Relaxed structures from a DFT study of interstitial H near the interface of SiO2 on Si(110)

They can include metastable forms and reference structures, such as a clean host or a free molecule. Learned potentials proposed many of the starting structures, and made any amorphous part.

A periodic cell (H7O73Si152, charge -1), relaxed in r2SCAN:
232
Lattice="10.8886 0 0 0 11.5491 0 -0.1241 0.8352 31.0585" pbc="T T T"
Si 1.525 4.102 0.538
Si 1.503 0.319 0.614
Si 7.933 2.163 0.625
Si 7.965 6.084 0.639
Si 2.869 6.051 0.684
Si 1.439 7.902 0.676
Si 2.729 9.872 0.706
Si 6.633 0.213 0.833
Si 2.908 2.203 0.768
Si 6.674 4.136 0.836
Si 8.075 9.93 0.809
Si 6.694 8.039 0.859
Si 9.505 2.202 2.431
Si 0.033 4.118 2.436
Si 9.522 6.042 2.449
Si 0.017 0.3 2.492
Si -0.004 7.961 2.551
Si 9.544 9.912 2.622
Si 4.073 6.043 2.7
Si 4.001 9.886 2.691
Si 5.352 0.252 2.763
Si 4.054 2.208 2.789
Si 5.403 4.12 2.768
Si 5.387 7.994 2.773
Si 1.302 0.28 4.503
Si 8.191 2.195 4.451
Si 1.292 4.129 4.476
Si 8.188 6.042 4.456
Si 1.303 7.97 4.528
Si 6.818 0.273 4.579
Si 2.642 2.208 4.622
Si 6.835 4.118 4.584
Si 2.656 6.048 4.561
Si 6.827 7.97 4.6
Si 2.644 9.898 4.577
Si 8.18 9.899 4.558
Si 10.855 0.263 6.444
Si 9.507 2.187 6.42
Si 10.849 4.125 6.424
Si 9.506 6.056 6.421
Si 5.425 0.275 6.483
Si 4.059 2.207 6.502
Si 5.43 4.136 6.47
Si 4.05 6.047 6.468
Si -0.023 7.969 6.472
Si 5.424 7.969 6.496
Si 4.055 9.898 6.474
Si 9.504 9.89 6.491
Si 8.131 2.208 8.347
Si 8.137 6.073 8.342
Si 1.336 0.256 8.369
Si 6.768 0.286 8.409
Si 2.67 2.193 8.401
Si 1.336 4.133 8.35
Si 6.808 4.148 8.351
Si 2.732 6.033 8.423
Si 1.356 7.95 8.392
Si 6.763 7.979 8.432
Si 2.706 9.883 8.412
Si 8.122 9.904 8.402
Si 3.991 2.148 10.33
Si 9.497 2.204 10.272
H 6.587 2.463 10.335
Si 5.607 3.841 10.331
Si -0.029 4.126 10.277
Si 4.148 5.903 10.315
Si 9.496 6.053 10.278
Si 5.391 7.915 10.349
Si -0.018 7.97 10.316
Si 4.071 9.865 10.34
Si 9.506 9.895 10.311
Si -0.028 11.825 10.301
Si 5.399 11.814 10.325
Si 2.648 2.189 12.245
Si 8.126 2.205 12.19
Si 1.327 4.139 12.21
Si 2.723 6.039 12.192
Si 8.15 6.077 12.222
Si 8.145 9.902 12.236
Si 1.32 11.798 12.245
Si 6.78 11.82 12.228
Si 6.816 4.153 12.306
Si 1.344 7.956 12.255
Si 6.776 7.989 12.264
Si 2.696 9.884 12.262
Si 4.068 2.184 14.124
Si 9.521 2.179 14.09
Si -0.032 4.118 14.13
Si 4.069 6.071 14.13
Si 9.507 6.063 14.132
Si 5.416 11.818 14.146
Si 5.404 4.125 14.177
Si -0.013 7.974 14.195
Si 5.413 7.991 14.204
Si 4.034 9.901 14.218
Si 9.494 9.882 14.173
Si -0.027 11.803 14.177
Si 8.211 2.195 16.026
Si 1.455 4.107 15.959
Si 8.069 6.05 15.993
Si 2.713 6.067 16.033
Si 2.769 2.164 16.068
Si 6.782 4.09 16.076
Si 8.074 9.901 16.056
Si 1.327 11.842 16.112
Si 6.78 11.853 16.06
Si 1.302 7.97 16.165
Si 6.7 7.985 16.191
Si 2.675 9.896 16.18
Si 9.495 5.937 17.815
Si 9.626 2.325 17.929
Si 0.167 4.189 17.857
Si 4.115 2.18 18.016
Si 5.456 4.107 18.028
Si 4.027 5.981 17.971
Si 10.677 7.961 18.011
Si 9.414 9.96 17.958
Si -0.05 11.819 18.042
Si 5.456 11.797 18.004
Si 5.282 7.936 18.156
Si 3.991 9.973 18.163
O 8.586 2.757 19.146
O 8.587 5.514 19.141
H 3.214 2.184 19.209
O 0.988 4.333 19.303
O 3.089 5.943 19.328
O 6.423 11.71 19.343
O 6.362 4.132 19.422
O 8.532 10.086 19.358
O 0.849 11.607 19.413
O 6.094 7.666 19.593
O 3.127 10.283 19.554
Si 7.952 4.137 19.717
Si 1.893 5.329 20.211
Si 0.275 7.922 20.294
Si 7.43 10.845 20.256
Si 1.762 10.658 20.358
O 1.025 6.562 20.798
O 1.056 9.265 20.772
H 9.841 7.946 20.948
Si 6.107 8.183 21.115
O 6.661 9.703 21.113
O 8.295 4.121 21.275
O 8.093 11.883 21.306
O 2.49 4.509 21.461
O 1.958 11.46 21.742
O 4.624 8.22 21.786
O 6.974 7.201 22.095
O 3.105 2.1 22.381
O 4.953 3.988 22.361
Si 3.357 3.692 22.521
Si 8.736 4.602 22.729
Si 7.705 0.836 22.791
O 6.609 2.016 22.788
O 9.191 6.164 22.804
Si 2.088 0.977 22.943
O 9.98 3.728 23.25
Si 8.099 7.271 23.276
O 0.714 1.691 23.426
Si 6.087 3.419 23.383
Si 4.444 8.337 23.391
O 8.415 8.865 23.444
O 9.034 1.286 23.565
O 7.377 4.376 23.606
O 7.022 11.171 23.581
O 3.198 9.274 23.767
Si 10.219 2.295 23.968
O 4.125 6.861 24.001
O 5.816 8.931 24.035
O 2.936 4.061 24.053
Si 7.228 9.713 24.196
O 2.685 11.775 24.254
H 0.365 9.207 24.614
O 0.78 10.071 24.616
O 5.345 3.276 24.828
O 7.825 6.848 24.839
Si 2.38 10.263 24.757
Si 3.895 3.8 25.343
Si 3.611 6.698 25.533
O 10.135 2.536 25.576
O 2.006 6.961 25.626
O 7.598 9.916 25.757
O 10.291 7.164 25.908
O 9.082 4.887 26.125
O 4.001 5.233 26.1
Si 8.812 6.481 26.074
H 6.701 0.708 26.282
O 3.258 2.679 26.299
O 2.858 10.018 26.291
O 4.371 7.846 26.367
Si 9.467 3.44 26.743
Si 0.809 7.03 26.71
Si 6.778 10.886 26.782
O 5.306 10.284 26.953
Si 4.072 9.277 27.064
O 8.127 2.799 27.4
O 8.137 7.045 27.426
O 1.371 1.299 27.57
Si 2.649 2.27 27.727
O 0.882 5.74 27.651
O 1.022 8.291 27.683
O 10.476 3.579 28.006
O 7.481 10.857 28.237
O 9.865 12.017 28.345
O 2.179 3.619 28.496
O 9.693 9.416 28.494
O 3.741 1.473 28.619
Si 0.799 4.457 28.608
O 3.858 8.9 28.625
O 7.374 4.954 28.691
Si 0.542 12.115 28.747
O 5.922 2.84 28.841
Si 7.445 3.355 28.766
Si 7.413 6.552 28.78
O 5.904 7.143 28.854
Si 0.367 9.171 28.853
O 1.119 10.607 28.909
Si 8.937 10.795 28.888
Si 4.759 7.995 29.632
Si 4.804 2.052 29.692
O 8.298 2.913 30.082
O 0.565 4.875 30.15
O 8.294 6.983 30.082
O 0.676 1.327 30.171
O 0.484 8.501 30.313
O 3.759 6.998 30.427
O 5.534 0.889 30.542
O 8.86 10.876 30.493
O 5.521 8.997 30.64
H 3.537 10.707 30.615
O 4.003 3.031 30.698
H 5.605 5.032 30.751

A periodic cell (H7O73Si152, charge -1), relaxed in r2SCAN:
232
Lattice="10.8886 0 0 0 11.5491 0 -0.1241 0.8352 31.0585" pbc="T T T"
Si 1.506 4.086 0.534
Si 1.483 0.303 0.606
Si 7.908 2.139 0.589
Si 7.929 6.056 0.64
Si 2.844 6.035 0.676
Si 1.41 7.885 0.667
Si 2.702 9.852 0.698
Si 6.604 0.192 0.814
Si 2.889 2.185 0.761
Si 6.641 4.107 0.83
Si 8.047 9.911 0.803
Si 6.667 8.018 0.86
Si 9.482 2.182 2.372
Si 0.008 4.096 2.424
Si 9.49 6.015 2.439
Si 10.876 0.281 2.475
Si 10.843 7.939 2.532
Si 9.515 9.894 2.613
Si 5.323 0.225 2.746
Si 4.044 6.023 2.692
Si 3.967 9.863 2.686
Si 4.028 2.185 2.785
Si 5.374 4.1 2.768
Si 5.359 7.975 2.775
Si 8.161 2.179 4.384
Si 8.165 6.018 4.446
Si 1.264 0.262 4.499
Si 1.259 4.102 4.467
Si 2.608 6.032 4.537
Si 1.25 7.944 4.505
Si 6.798 0.251 4.559
Si 2.609 2.184 4.617
Si 6.813 4.101 4.579
Si 6.811 7.949 4.595
Si 2.592 9.865 4.561
Si 8.161 9.879 4.553
Si 9.476 2.177 6.319
Si 5.381 0.239 6.444
Si 10.832 4.103 6.429
Si 4.015 6.045 6.434
Si 9.483 6.031 6.419
Si 4.015 9.868 6.439
Si 10.836 0.26 6.457
Si 4.045 2.189 6.481
Si 5.39 4.129 6.455
Si 10.84 7.948 6.469
Si 5.406 7.951 6.486
Si 9.493 9.881 6.486
Si 7.85 2.171 7.966
Si 1.342 0.271 8.37
Si 2.7 2.193 8.403
Si 1.336 4.116 8.351
Si 6.721 4.153 8.361
Si 2.702 6.038 8.387
Si 8.136 6.035 8.36
Si 1.343 7.961 8.385
Si 6.771 7.957 8.411
Si 2.701 9.888 8.402
Si 8.136 9.883 8.405
Si 6.711 11.757 8.356
H 8.884 2.188 9.274
Si 4.072 2.197 10.324
Si 5.434 4.117 10.329
Si 0.057 4.182 10.329
Si 4.079 6.049 10.311
Si 9.518 6.057 10.276
Si 0.002 7.979 10.324
Si 4.073 9.894 10.335
Si 9.528 9.902 10.311
Si 5.43 11.819 10.323
Si 5.438 7.975 10.35
Si 0.06 11.779 10.353
Si 9.785 2.214 10.633
Si 2.715 2.203 12.243
Si 6.818 4.136 12.231
Si 1.397 4.161 12.24
Si 8.176 6.061 12.21
Si 8.19 9.904 12.243
Si 6.817 11.817 12.225
Si 8.167 2.201 12.29
Si 2.756 6.074 12.258
Si 1.372 7.986 12.263
Si 6.817 7.995 12.275
Si 2.758 9.887 12.297
Si 1.395 11.8 12.27
Si 4.116 2.196 14.128
Si 0.01 4.136 14.14
Si 9.537 6.073 14.13
Si 9.558 2.2 14.158
Si 5.455 4.128 14.154
Si 4.143 6.095 14.153
Si 0.016 7.987 14.199
Si 5.483 8.007 14.236
Si 4.101 9.906 14.245
Si 9.54 9.904 14.183
Si 0.019 11.824 14.183
Si 5.465 11.835 14.154
Si 1.499 4.123 15.968
Si 2.759 6.081 16.037
Si 8.122 6.063 16.006
Si 2.81 2.178 16.07
Si 8.25 2.212 16.092
Si 6.83 4.108 16.064
Si 8.129 9.924 16.071
Si 1.364 11.858 16.122
Si 6.823 11.867 16.071
Si 1.342 7.981 16.163
Si 6.766 8.003 16.213
Si 2.715 9.91 16.187
Si 9.547 5.947 17.826
Si 0.217 4.201 17.869
Si 4.156 2.194 18.014
Si 9.673 2.343 17.978
Si 5.494 4.121 18.008
Si 4.069 5.996 17.973
Si 10.725 7.975 18.017
Si 9.461 9.978 17.975
Si 5.49 11.806 18.007
Si -0.004 11.836 18.061
Si 5.327 7.948 18.16
Si 4.029 9.982 18.173
H 3.255 2.208 19.207
O 8.675 2.78 19.226
O 8.641 5.531 19.155
O 1.041 4.349 19.311
O 3.137 5.963 19.334
O 6.464 11.721 19.341
O 6.417 4.135 19.387
O 8.568 10.093 19.37
O 0.906 11.626 19.424
O 6.121 7.667 19.604
O 3.17 10.285 19.568
Si 7.994 4.161 19.736
Si 1.943 5.347 20.218
Si 0.317 7.933 20.302
Si 7.459 10.85 20.262
Si 1.806 10.668 20.371
O 1.073 6.577 20.807
O 1.088 9.28 20.78
H 9.88 7.947 20.953
Si 6.127 8.19 21.125
O 6.68 9.711 21.112
O 8.256 4.18 21.306
O 8.114 11.887 21.318
O 2.539 4.523 21.464
O 4.642 8.225 21.792
O 1.998 11.469 21.754
O 6.996 7.211 22.105
O 3.136 2.111 22.39
O 4.987 3.996 22.383
Si 3.39 3.702 22.531
Si 7.725 0.837 22.804
O 6.637 2.023 22.807
Si 8.743 4.615 22.758
O 9.207 6.174 22.845
Si 2.116 0.99 22.953
O 9.992 3.723 23.233
Si 8.108 7.283 23.295
O 0.74 1.704 23.428
Si 6.111 3.42 23.413
Si 4.451 8.342 23.396
O 8.426 8.876 23.463
O 9.062 1.275 23.572
O 7.032 11.176 23.59
O 7.4 4.371 23.657
O 3.206 9.282 23.768
Si 10.237 2.298 23.966
O 4.125 6.865 24.002
O 5.822 8.935 24.04
O 2.952 4.07 24.058
Si 7.232 9.72 24.21
O 2.704 11.784 24.266
H 0.358 9.231 24.61
O 0.784 10.091 24.596
O 5.35 3.268 24.848
Si 2.383 10.27 24.755
O 7.81 6.863 24.853
Si 3.899 3.799 25.354
Si 3.606 6.696 25.533
O 10.143 2.55 25.572
O 1.999 6.949 25.624
O 7.592 9.922 25.773
O 10.281 7.169 25.907
O 9.076 4.893 26.12
O 4.006 5.235 26.107
Si 8.803 6.486 26.082
H 6.686 0.71 26.297
O 3.243 2.68 26.298
O 2.842 10.016 26.292
O 4.359 7.849 26.366
Si 9.453 3.442 26.735
Si 0.8 7.024 26.706
Si 6.761 10.887 26.795
O 5.288 10.285 26.954
Si 4.056 9.277 27.067
O 8.102 2.799 27.367
O 8.129 7.04 27.437
O 1.34 1.295 27.556
O 0.862 5.733 27.647
Si 2.621 2.262 27.719
O 1.015 8.286 27.676
O 10.447 3.576 28.009
O 7.458 10.849 28.251
O 9.84 12.008 28.345
O 2.153 3.61 28.491
O 9.677 9.407 28.481
O 3.705 1.454 28.611
Si 0.775 4.45 28.606
O 3.838 8.896 28.625
Si 7.406 3.342 28.731
O 7.33 4.941 28.667
Si 0.52 12.108 28.739
O 5.884 2.82 28.805
Si 7.387 6.538 28.777
O 5.881 7.138 28.847
Si 0.351 9.164 28.842
O 1.099 10.601 28.899
Si 8.919 10.781 28.89
Si 4.735 7.984 29.63
Si 4.777 2.034 29.675
O 8.256 2.891 30.043
O 0.544 4.867 30.147
O 8.264 6.952 30.085
O 0.659 1.318 30.162
O 0.463 8.489 30.3
O 3.732 6.984 30.416
O 5.512 0.87 30.517
O 8.848 10.848 30.495
O 5.493 8.981 30.643
H 3.515 10.683 30.61
O 3.983 3.011 30.688
H 5.565 5.01 30.75

A periodic cell (H7O73Si152, charge -1), relaxed in r2SCAN:
232
Lattice="10.8886 0 0 0 11.5491 0 -0.1241 0.8352 31.0585" pbc="T T T"
Si 1.529 4.101 0.533
Si 1.507 0.319 0.612
Si 7.936 2.161 0.623
Si 7.968 6.084 0.638
Si 2.873 6.049 0.681
Si 1.442 7.901 0.673
Si 2.732 9.871 0.705
Si 6.635 0.212 0.833
Si 2.912 2.203 0.767
Si 6.679 4.135 0.846
Si 8.078 9.93 0.808
Si 6.696 8.038 0.857
Si 9.51 2.202 2.425
Si 0.038 4.117 2.432
Si 9.526 6.041 2.448
Si 0.022 0.301 2.491
Si 0.001 7.96 2.551
Si 9.55 9.911 2.62
Si 4.077 6.043 2.697
Si 4 9.885 2.692
Si 5.353 0.251 2.762
Si 4.056 2.208 2.788
Si 5.406 4.12 2.78
Si 5.391 7.995 2.773
Si 8.194 2.197 4.441
Si 1.3 0.282 4.507
Si 1.295 4.128 4.474
Si 8.192 6.04 4.456
Si 1.303 7.965 4.532
Si 6.822 0.275 4.576
Si 2.645 2.206 4.622
Si 6.839 4.119 4.597
Si 2.662 6.045 4.557
Si 6.837 7.972 4.597
Si 2.643 9.897 4.579
Si 8.186 9.904 4.555
Si 9.494 2.197 6.413
Si 10.852 4.123 6.421
Si 9.498 6.048 6.428
Si 5.435 0.273 6.486
Si 10.857 0.279 6.451
Si 4.066 2.203 6.5
Si 5.443 4.125 6.497
Si 4.067 6.045 6.458
Si 5.434 7.971 6.489
Si 10.851 7.969 6.466
Si 4.063 9.896 6.469
Si 9.508 9.9 6.49
Si 1.349 4.13 8.344
Si 1.355 0.264 8.368
Si 6.779 0.276 8.415
Si 2.704 2.199 8.414
Si 8.143 2.197 8.361
Si 6.782 4.118 8.424
Si 8.128 6.048 8.358
Si 2.704 6.055 8.376
Si 1.336 7.969 8.383
Si 6.771 7.972 8.426
Si 2.707 9.885 8.398
Si 8.131 9.897 8.401
Si 9.569 2.196 10.234
Si 4.06 2.199 10.338
Si -0.001 4.134 10.274
Si 5.416 4.126 10.339
Si 4.051 6.047 10.306
Si 9.5 6.046 10.281
Si -0.025 7.97 10.318
Si 5.405 7.975 10.348
Si 4.05 9.902 10.334
Si 9.507 9.899 10.315
Si 0.003 11.811 10.298
Si 5.419 11.824 10.335
H 6.958 2.184 10.552
Si 7.939 2.192 11.916
Si 2.671 2.194 12.235
Si 1.328 4.133 12.219
Si 2.693 6.052 12.23
Si 8.142 6.063 12.217
Si 8.155 9.88 12.248
Si 1.326 11.808 12.249
Si 6.754 4.178 12.265
Si 1.329 7.973 12.262
Si 6.781 7.979 12.269
Si 2.692 9.893 12.269
Si 6.755 11.752 12.262
Si 9.425 2.191 13.959
Si 4.065 2.179 14.129
Si 10.825 4.083 14.118
Si 4.069 6.072 14.144
Si 9.504 6.051 14.126
Si 5.396 4.122 14.175
Si -0.027 7.973 14.2
Si 5.411 7.992 14.208
Si 4.022 9.894 14.229
Si 9.505 9.895 14.176
Si 5.403 11.804 14.172
Si 10.825 11.853 14.157
Si 1.438 4.103 15.942
Si 8.226 2.197 15.976
Si 8.064 6.046 15.985
Si 2.698 6.061 16.036
Si 2.753 2.162 16.064
Si 6.785 4.082 16.066
Si 8.072 9.906 16.051
Si 1.303 11.845 16.089
Si 6.786 11.862 16.067
Si 1.291 7.964 16.167
Si 6.702 7.987 16.188
Si 2.654 9.895 16.177
Si 0.16 4.186 17.846
Si 9.488 5.934 17.807
Si 9.616 2.324 17.901
Si 4.106 2.179 18.009
Si 5.45 4.104 18.016
Si 4.023 5.978 17.966
Si 10.663 7.959 18.007
Si 9.407 9.963 17.953
Si -0.058 11.821 18.03
Si 5.452 11.799 18.002
Si 5.275 7.936 18.149
Si 3.984 9.975 18.153
O 8.572 2.753 19.117
O 8.578 5.511 19.132
H 3.209 2.186 19.205
O 0.985 4.333 19.291
O 3.091 5.937 19.328
O 8.518 10.088 19.349
O 6.354 4.128 19.412
O 0.848 11.61 19.399
O 6.403 11.708 19.353
O 3.124 10.285 19.548
O 6.086 7.667 19.587
Si 7.945 4.13 19.702
Si 1.888 5.327 20.203
Si 0.27 7.921 20.286
Si 1.757 10.659 20.346
Si 7.42 10.844 20.254
O 1.022 6.561 20.79
O 1.051 9.266 20.759
H 9.84 7.946 20.949
Si 6.101 8.18 21.11
O 6.659 9.699 21.114
O 8.296 4.106 21.26
O 8.089 11.88 21.303
O 2.478 4.504 21.456
O 1.948 11.458 21.733
O 4.618 8.219 21.782
O 6.965 7.196 22.091
O 3.097 2.097 22.377
O 4.943 3.984 22.353
Si 3.347 3.689 22.514
Si 8.731 4.596 22.713
Si 7.698 0.834 22.787
O 6.599 2.011 22.782
O 9.184 6.159 22.79
Si 2.08 0.973 22.936
O 9.973 3.726 23.245
Si 8.094 7.265 23.268
O 0.706 1.687 23.42
Si 6.08 3.417 23.372
Si 4.44 8.335 23.386
O 8.41 8.859 23.438
O 9.025 1.287 23.564
O 7.369 4.375 23.589
O 7.018 11.168 23.578
O 3.192 9.269 23.764
Si 10.212 2.294 23.962
O 2.93 4.057 24.049
O 4.123 6.859 23.998
O 5.811 8.928 24.032
Si 7.224 9.709 24.19
O 2.676 11.77 24.248
H 0.367 9.194 24.593
O 0.776 10.061 24.622
O 5.341 3.277 24.82
O 7.826 6.843 24.833
Si 2.376 10.259 24.753
Si 3.892 3.797 25.336
Si 3.609 6.696 25.53
O 10.134 2.534 25.572
O 2.005 6.96 25.623
O 7.598 9.91 25.751
O 10.29 7.162 25.906
O 9.082 4.884 26.123
O 3.997 5.23 26.096
Si 8.812 6.478 26.07
O 3.259 2.676 26.296
O 2.859 10.019 26.287
H 6.703 12.253 26.277
O 4.368 7.843 26.366
Si 9.469 3.437 26.74
Si 0.809 7.029 26.707
Si 6.78 10.881 26.777
O 5.308 10.28 26.952
Si 4.072 9.276 27.06
O 8.129 2.798 27.4
O 8.138 7.042 27.422
O 1.373 1.297 27.57
O 0.883 5.74 27.649
Si 2.651 2.269 27.724
O 1.023 8.289 27.682
O 10.478 3.577 28.002
O 7.484 10.854 28.231
O 9.867 12.016 28.344
O 2.181 3.618 28.494
O 9.695 9.414 28.495
O 3.743 1.472 28.618
Si 0.801 4.455 28.604
O 3.86 8.9 28.623
O 7.374 4.952 28.692
Si 0.545 12.113 28.747
O 5.924 2.838 28.84
Si 7.447 3.354 28.764
Si 7.415 6.551 28.777
O 5.906 7.143 28.852
Si 0.369 9.169 28.852
O 1.12 10.605 28.911
Si 8.938 10.793 28.885
Si 4.761 7.995 29.629
Si 4.807 2.05 29.69
O 8.299 2.912 30.081
O 0.568 4.873 30.147
O 8.294 6.981 30.081
O 0.678 1.325 30.171
O 0.486 8.499 30.313
O 3.763 6.997 30.423
O 5.537 0.888 30.541
O 8.86 10.876 30.49
O 5.523 8.996 30.638
H 3.543 10.705 30.616
O 4.008 3.03 30.697
H 5.601 5.031 30.767

A periodic cell (H7O73Si152, net moment 1 μB), relaxed in r2SCAN:
232
Lattice="10.8886 0 0 0 11.5491 0 -0.1241 0.8352 31.0585" pbc="T T T"
Si 1.517 4.096 0.523
Si 1.494 0.312 0.596
Si 7.916 2.151 0.586
Si 7.942 6.069 0.631
Si 2.856 6.046 0.667
Si 1.423 7.896 0.659
Si 2.714 9.863 0.686
Si 6.617 0.202 0.81
Si 2.899 2.196 0.751
Si 6.654 4.122 0.825
Si 8.059 9.921 0.795
Si 6.679 8.029 0.852
Si 9.495 2.195 2.369
Si 0.019 4.11 2.418
Si 9.504 6.031 2.434
Si 0.002 0.293 2.473
Si 10.86 7.952 2.529
Si 9.529 9.906 2.607
Si 5.332 0.239 2.74
Si 4.056 6.037 2.686
Si 3.978 9.876 2.677
Si 4.039 2.199 2.776
Si 5.384 4.114 2.761
Si 5.371 7.988 2.768
Si 8.168 2.19 4.37
Si 8.177 6.035 4.442
Si 1.277 0.275 4.494
Si 1.272 4.118 4.462
Si 2.625 6.045 4.534
Si 1.267 7.957 4.505
Si 8.171 9.893 4.544
Si 6.805 0.262 4.551
Si 2.621 2.198 4.606
Si 6.823 4.116 4.572
Si 6.818 7.964 4.59
Si 2.607 9.881 4.555
Si 9.49 2.189 6.31
Si 5.384 0.248 6.436
Si 5.395 4.137 6.448
Si 10.838 4.12 6.42
Si 9.489 6.045 6.414
Si 4.026 6.053 6.433
Si 4.023 9.876 6.44
Si 10.843 0.267 6.45
Si 4.046 2.197 6.477
Si 5.417 7.963 6.483
Si 10.85 7.961 6.464
Si 9.5 9.889 6.479
Si 7.869 2.188 7.976
Si 1.337 4.115 8.349
Si 1.345 0.275 8.371
Si 2.706 2.197 8.402
Si 6.721 4.165 8.367
Si 2.704 6.041 8.382
Si 8.142 6.045 8.354
Si 1.344 7.966 8.385
Si 6.773 7.966 8.414
Si 2.706 9.892 8.399
Si 8.141 9.891 8.397
Si 6.713 11.765 8.358
H 8.891 2.183 9.264
Si 4.063 2.196 10.329
Si 5.427 4.117 10.331
Si 0.051 4.178 10.326
Si 4.071 6.048 10.313
Si 9.509 6.053 10.282
Si -0.004 7.973 10.322
Si 4.068 9.893 10.339
Si 9.517 9.895 10.316
Si 5.425 11.822 10.325
Si 5.433 7.973 10.35
Si 0.057 11.769 10.35
Si 9.765 2.201 10.625
Si 2.707 2.196 12.249
Si 6.807 4.131 12.241
Si 1.389 4.154 12.248
Si 8.166 6.057 12.217
Si 8.179 9.893 12.248
Si 6.807 11.805 12.234
Si 8.151 2.193 12.293
Si 2.745 6.069 12.257
Si 1.358 7.976 12.267
Si 6.803 7.985 12.281
Si 2.747 9.88 12.298
Si 1.388 11.791 12.278
Si 4.1 2.183 14.139
Si -0.001 4.127 14.149
Si 9.524 6.061 14.137
Si 9.547 2.191 14.167
Si 5.44 4.115 14.164
Si 4.125 6.08 14.159
Si 0.005 7.976 14.205
Si 5.465 7.995 14.237
Si 4.081 9.894 14.249
Si 9.524 9.89 14.187
Si 0.004 11.812 14.188
Si 5.448 11.821 14.159
Si 1.484 4.109 15.978
Si 2.742 6.067 16.044
Si 8.106 6.05 16.01
Si 2.794 2.164 16.08
Si 8.233 2.199 16.092
Si 6.811 4.096 16.074
Si 8.112 9.909 16.075
Si 1.35 11.845 16.129
Si 6.809 11.853 16.075
Si 1.326 7.968 16.173
Si 6.748 7.989 16.216
Si 2.699 9.896 16.194
Si 9.531 5.938 17.832
Si 0.201 4.191 17.881
Si 4.141 2.18 18.026
Si 9.658 2.33 17.981
Si 5.474 4.11 18.023
Si 4.053 5.988 17.983
Si 10.71 7.962 18.028
Si 9.447 9.963 17.981
Si 5.478 11.795 18.015
Si -0.02 11.822 18.069
Si 5.314 7.937 18.169
Si 4.017 9.97 18.18
O 8.615 5.52 19.149
H 3.235 2.188 19.214
O 8.642 2.769 19.209
O 1.029 4.337 19.316
O 3.112 5.961 19.332
O 6.456 11.713 19.339
O 6.396 4.127 19.399
O 8.553 10.083 19.37
O 0.894 11.608 19.423
O 6.116 7.661 19.603
O 3.158 10.276 19.568
Si 7.975 4.151 19.741
Si 1.928 5.336 20.228
Si 0.305 7.923 20.316
Si 7.45 10.845 20.269
Si 1.797 10.659 20.379
O 1.053 6.562 20.814
O 1.084 9.268 20.784
H 9.865 7.947 20.957
Si 6.121 8.182 21.128
O 6.668 9.705 21.111
O 8.266 4.166 21.303
O 8.11 11.884 21.315
O 2.537 4.514 21.465
O 4.635 8.214 21.789
O 1.993 11.466 21.753
O 6.995 7.204 22.101
O 3.139 2.105 22.387
O 4.987 3.993 22.381
Si 3.392 3.695 22.534
Si 7.727 0.836 22.805
O 6.64 2.023 22.804
Si 8.747 4.612 22.757
O 9.208 6.172 22.834
Si 2.118 0.987 22.955
O 9.996 3.722 23.234
Si 8.11 7.28 23.291
O 0.743 1.702 23.427
Si 6.113 3.419 23.412
Si 4.449 8.337 23.395
O 8.424 8.874 23.455
O 9.066 1.274 23.566
O 7.034 11.175 23.588
O 7.402 4.373 23.651
O 3.202 9.275 23.765
Si 10.241 2.296 23.965
O 4.131 6.861 24.005
O 5.822 8.934 24.032
O 2.955 4.064 24.06
Si 7.232 9.717 24.206
O 2.706 11.778 24.265
H 0.361 9.226 24.605
O 0.784 10.086 24.597
O 5.356 3.268 24.848
O 7.818 6.861 24.849
Si 2.383 10.265 24.753
Si 3.906 3.8 25.355
Si 3.616 6.696 25.537
O 10.148 2.547 25.571
O 2.01 6.955 25.627
O 7.591 9.917 25.769
O 10.291 7.171 25.905
O 9.086 4.894 26.119
O 4.011 5.234 26.11
Si 8.813 6.487 26.076
H 6.697 0.712 26.291
O 3.252 2.682 26.303
O 2.844 10.011 26.291
O 4.372 7.849 26.369
Si 9.463 3.444 26.731
Si 0.809 7.028 26.705
Si 6.765 10.889 26.788
O 5.29 10.294 26.953
Si 4.062 9.279 27.062
O 8.112 2.804 27.369
O 8.141 7.043 27.432
O 1.349 1.298 27.56
O 0.871 5.737 27.647
Si 2.629 2.266 27.721
O 1.021 8.287 27.681
O 10.455 3.577 28.008
O 7.461 10.85 28.248
O 9.845 12.014 28.341
O 2.16 3.611 28.5
O 9.681 9.41 28.482
O 3.712 1.459 28.619
Si 0.783 4.454 28.601
O 3.846 8.903 28.624
Si 7.42 3.349 28.731
O 7.342 4.948 28.68
Si 0.524 12.113 28.737
O 5.899 2.825 28.811
Si 7.401 6.546 28.773
Si 0.355 9.168 28.841
O 5.897 7.148 28.851
O 1.102 10.606 28.909
Si 8.923 10.787 28.882
Si 4.747 7.993 29.624
Si 4.788 2.04 29.673
O 8.271 2.899 30.048
O 0.549 4.874 30.146
O 8.28 6.964 30.083
O 0.658 1.324 30.164
O 0.465 8.495 30.303
O 3.748 6.991 30.416
O 5.521 0.877 30.522
O 8.857 10.86 30.49
O 5.498 8.991 30.645
H 3.532 10.696 30.604
O 4.002 3.021 30.693
H 5.573 5.026 30.751
